Relaxed structures: Cs2MoOBr5

In Cs2MoOBr5, one O atom in 4 was replaced by N, F or S. All runs used one cell of 36 atoms, in which the atoms and the lattice relaxed.

Cs2MoOBr5 (I4mm), spin-polarized, relaxed in r2SCAN+rVV10:
{"group": "I4mm", "cell": {"a": 7.464, "c": 10.566}, "sites": [["Br", "2a", 0, 0, 0.4885], ["Br", "8c", 0.2416, 0.2416, 0.2502], ["Cs", "4b", 0, 0.5, 0.5], ["Mo", "2a", 0, 0, 0.2281], ["O", "2a", 0, 0, 0.0694]]}

N substituting for O in Cs2MoOBr5 (I4mm), 1 in 4, spin-polarized, relaxed in r2SCAN:
{"group": "I4mm", "cell": {"a": 10.664, "c": 21.937}, "sites": [["Br", "2a", 0, 0, 0.2538], ["Br", "2a", 0, 0, 0.7589], ["Br", "4b", 0, 0.5, 0.0088], ["Br", "8d", 0, 0.2378, 0.3765], ["Br", "8d", 0, 0.2399, 0.8745], ["Br", "8d", 0, 0.2606, 0.6252], ["Br", "8d", 0, 0.2611, 0.1243], ["Cs", "8c", 0.2472, 0.2472, 0.2488], ["Cs", "8c", 0.2489, 0.2489, 0.5014], ["Mo", "2a", 0, 0, 0.3894], ["Mo", "2a", 0, 0, 0.8844], ["Mo", "4b", 0, 0.5, 0.1354], ["N", "2a", 0, 0, 0.4642], ["O", "2a", 0, 0, 0.9608], ["O", "4b", 0, 0.5, 0.2118]]}

N substituting for O in Cs2MoOBr5 (I4mm), 1 in 4, spin-polarized, relaxed in PBEsol:
{"group": "I4mm", "cell": {"a": 10.435, "c": 21.622}, "sites": [["Br", "2a", 0, 0, 0.2525], ["Br", "2a", 0, 0, 0.7589], ["Br", "4b", 0, 0.5, 0.0088], ["Br", "8d", 0, 0.2418, 0.3752], ["Br", "8d", 0, 0.2423, 0.8746], ["Br", "8d", 0, 0.2578, 0.6253], ["Br", "8d", 0, 0.2587, 0.1239], ["Cs", "8c", 0.246, 0.246, 0.5004], ["Cs", "8c", 0.2468, 0.2468, 0.2493], ["Mo", "2a", 0, 0, 0.3887], ["Mo", "2a", 0, 0, 0.8853], ["Mo", "4b", 0, 0.5, 0.1359], ["N", "2a", 0, 0, 0.4652], ["O", "2a", 0, 0, 0.9631], ["O", "4b", 0, 0.5, 0.2138]]}

N substituting for O in Cs2MoOBr5 (I4mm), 1 in 4, spin-polarized, relaxed in r2SCAN+rVV10:
{"group": "I4mm", "cell": {"a": 10.459, "c": 21.491}, "sites": [["Br", "2a", 0, 0, 0.2521], ["Br", "2a", 0, 0, 0.7574], ["Br", "4b", 0, 0.5, 0.0071], ["Br", "8d", 0, 0.242, 0.3759], ["Br", "8d", 0, 0.2438, 0.8746], ["Br", "8d", 0, 0.2566, 0.6251], ["Br", "8d", 0, 0.2573, 0.1241], ["Cs", "8c", 0.2477, 0.2477, 0.2488], ["Cs", "8c", 0.2489, 0.2489, 0.501], ["Mo", "2a", 0, 0, 0.3895], ["Mo", "2a", 0, 0, 0.8852], ["Mo", "4b", 0, 0.5, 0.1362], ["N", "2a", 0, 0, 0.466], ["O", "2a", 0, 0, 0.9633], ["O", "4b", 0, 0.5, 0.2143]]}

N substituting for O in Cs2MoOBr5 (I4mm), 1 in 4, spin-polarized, relaxed in HSE06:
{"group": "I4mm", "cell": {"a": 10.832, "c": 22.212}, "sites": [["Br", "2a", 0, 0, 0.256], ["Br", "2a", 0, 0, 0.7603], ["Br", "4b", 0, 0.5, 0.0105], ["Br", "8d", 0, 0.2331, 0.3772], ["Br", "8d", 0, 0.2353, 0.8741], ["Br", "8d", 0, 0.2651, 0.625], ["Br", "8d", 0, 0.2654, 0.1243], ["Cs", "8c", 0.2468, 0.2468, 0.2489], ["Cs", "8c", 0.2497, 0.2497, 0.5018], ["Mo", "2a", 0, 0, 0.3895], ["Mo", "2a", 0, 0, 0.8839], ["Mo", "4b", 0, 0.5, 0.135], ["N", "2a", 0, 0, 0.4626], ["O", "2a", 0, 0, 0.9585], ["O", "4b", 0, 0.5, 0.2096]]}

F substituting for O in Cs2MoOBr5 (I4mm), 1 in 4, spin-polarized, relaxed in r2SCAN:
{"group": "I4mm", "cell": {"a": 10.815, "c": 21.394}, "sites": [["Br", "2a", 0, 0, 0.2527], ["Br", "2a", 0, 0, 0.7585], ["Br", "4b", 0, 0.5, 0.0077], ["Br", "8d", 0, 0.2362, 0.8774], ["Br", "8d", 0, 0.2374, 0.3728], ["Br", "8d", 0, 0.2631, 0.6262], ["Br", "8d", 0, 0.2633, 0.1259], ["Cs", "8c", 0.2447, 0.2447, 0.4997], ["Cs", "8c", 0.2458, 0.2458, 0.7511], ["F", "2a", 0, 0, 0.4607], ["Mo", "2a", 0, 0, 0.3709], ["Mo", "2a", 0, 0, 0.8884], ["Mo", "4b", 0, 0.5, 0.1361], ["O", "2a", 0, 0, 0.9665], ["O", "4b", 0, 0.5, 0.2143]]}

F substituting for O in Cs2MoOBr5 (I4mm), 1 in 4, spin-polarized, relaxed in PBEsol:
{"group": "I4mm", "cell": {"a": 10.62, "c": 21.017}, "sites": [["Br", "2a", 0, 0, 0.2517], ["Br", "2a", 0, 0, 0.7577], ["Br", "4b", 0, 0.5, 0.007], ["Br", "8d", 0, 0.2382, 0.8769], ["Br", "8d", 0, 0.2393, 0.3727], ["Br", "8d", 0, 0.2612, 0.6258], ["Br", "8d", 0, 0.2614, 0.1256], ["Cs", "8c", 0.2454, 0.2454, 0.4996], ["Cs", "8c", 0.2459, 0.2459, 0.7511], ["F", "2a", 0, 0, 0.4622], ["Mo", "2a", 0, 0, 0.371], ["Mo", "2a", 0, 0, 0.8885], ["Mo", "4b", 0, 0.5, 0.1365], ["O", "2a", 0, 0, 0.9684], ["O", "4b", 0, 0.5, 0.2165]]}

F substituting for O in Cs2MoOBr5 (I4mm), 1 in 4, spin-polarized, relaxed in r2SCAN+rVV10:
{"group": "I4mm", "cell": {"a": 10.587, "c": 21.022}, "sites": [["Br", "2a", 0, 0, 0.2513], ["Br", "2a", 0, 0, 0.7569], ["Br", "4b", 0, 0.5, 0.0061], ["Br", "8d", 0, 0.2405, 0.8771], ["Br", "8d", 0, 0.2419, 0.3729], ["Br", "8d", 0, 0.2589, 0.6259], ["Br", "8d", 0, 0.259, 0.1255], ["Cs", "8c", 0.2451, 0.2451, 0.4997], ["Cs", "8c", 0.2465, 0.2465, 0.751], ["F", "2a", 0, 0, 0.463], ["Mo", "2a", 0, 0, 0.3714], ["Mo", "2a", 0, 0, 0.8889], ["Mo", "4b", 0, 0.5, 0.1366], ["O", "2a", 0, 0, 0.9686], ["O", "4b", 0, 0.5, 0.2164]]}

S substituting for O in Cs2MoOBr5 (I4mm), 1 in 4, spin-polarized, relaxed in r2SCAN:
{"group": "I4mm", "cell": {"a": 10.8, "c": 21.425}, "sites": [["Br", "2a", 0, 0, 0.2601], ["Br", "2a", 0, 0, 0.7553], ["Br", "4b", 0, 0.5, 0.006], ["Br", "8d", 0, 0.236, 0.3754], ["Br", "8d", 0, 0.2371, 0.8733], ["Br", "8d", 0, 0.2628, 0.1246], ["Br", "8d", 0, 0.2632, 0.6239], ["Cs", "8c", 0.247, 0.247, 0.9989], ["Cs", "8c", 0.2489, 0.2489, 0.2496], ["Mo", "2a", 0, 0, 0.3895], ["Mo", "2a", 0, 0, 0.8832], ["Mo", "4b", 0, 0.5, 0.1343], ["O", "2a", 0, 0, 0.9614], ["O", "4b", 0, 0.5, 0.2124], ["S", "2a", 0, 0, 0.4886]]}

S substituting for O in Cs2MoOBr5 (I4mm), 1 in 4, spin-polarized, relaxed in PBEsol:
{"group": "I4mm", "cell": {"a": 10.595, "c": 21.038}, "sites": [["Br", "2a", 0, 0, 0.26], ["Br", "2a", 0, 0, 0.7543], ["Br", "4b", 0, 0.5, 0.005], ["Br", "8d", 0, 0.2377, 0.3758], ["Br", "8d", 0, 0.2393, 0.8728], ["Br", "8d", 0, 0.2606, 0.124], ["Br", "8d", 0, 0.2609, 0.6232], ["Cs", "8c", 0.2474, 0.2474, 0.9986], ["Cs", "8c", 0.2486, 0.2486, 0.2494], ["Mo", "2a", 0, 0, 0.3909], ["Mo", "2a", 0, 0, 0.8833], ["Mo", "4b", 0, 0.5, 0.1344], ["O", "2a", 0, 0, 0.9633], ["O", "4b", 0, 0.5, 0.2144], ["S", "2a", 0, 0, 0.4919]]}

S substituting for O in Cs2MoOBr5 (I4mm), 1 in 4, spin-polarized, relaxed in r2SCAN+rVV10:
{"group": "I4mm", "cell": {"a": 10.574, "c": 21.042}, "sites": [["Br", "2a", 0, 0, 0.2583], ["Br", "2a", 0, 0, 0.7536], ["Br", "4b", 0, 0.5, 0.0045], ["Br", "8d", 0, 0.2403, 0.3751], ["Br", "8d", 0, 0.2415, 0.8729], ["Br", "8d", 0, 0.2584, 0.1245], ["Br", "8d", 0, 0.259, 0.6237], ["Cs", "8c", 0.2463, 0.2463, 0.9988], ["Cs", "8c", 0.249, 0.249, 0.2495], ["Mo", "2a", 0, 0, 0.39], ["Mo", "2a", 0, 0, 0.8835], ["Mo", "4b", 0, 0.5, 0.1351], ["O", "2a", 0, 0, 0.9633], ["O", "4b", 0, 0.5, 0.2148], ["S", "2a", 0, 0, 0.4909]]}

S substituting for O in Cs2MoOBr5 (I4mm), 1 in 4, spin-polarized, relaxed in HSE06:
{"group": "I4mm", "cell": {"a": 10.979, "c": 21.661}, "sites": [["Br", "2a", 0, 0, 0.2621], ["Br", "2a", 0, 0, 0.7571], ["Br", "4b", 0, 0.5, 0.0077], ["Br", "8d", 0, 0.2315, 0.3752], ["Br", "8d", 0, 0.2323, 0.8735], ["Br", "8d", 0, 0.2675, 0.1245], ["Br", "8d", 0, 0.2679, 0.6241], ["Cs", "8c", 0.2473, 0.2473, 0.9989], ["Cs", "8c", 0.249, 0.249, 0.2499], ["Mo", "2a", 0, 0, 0.3887], ["Mo", "2a", 0, 0, 0.8832], ["Mo", "4b", 0, 0.5, 0.1342], ["O", "2a", 0, 0, 0.9597], ["O", "4b", 0, 0.5, 0.2107], ["S", "2a", 0, 0, 0.4857]]}
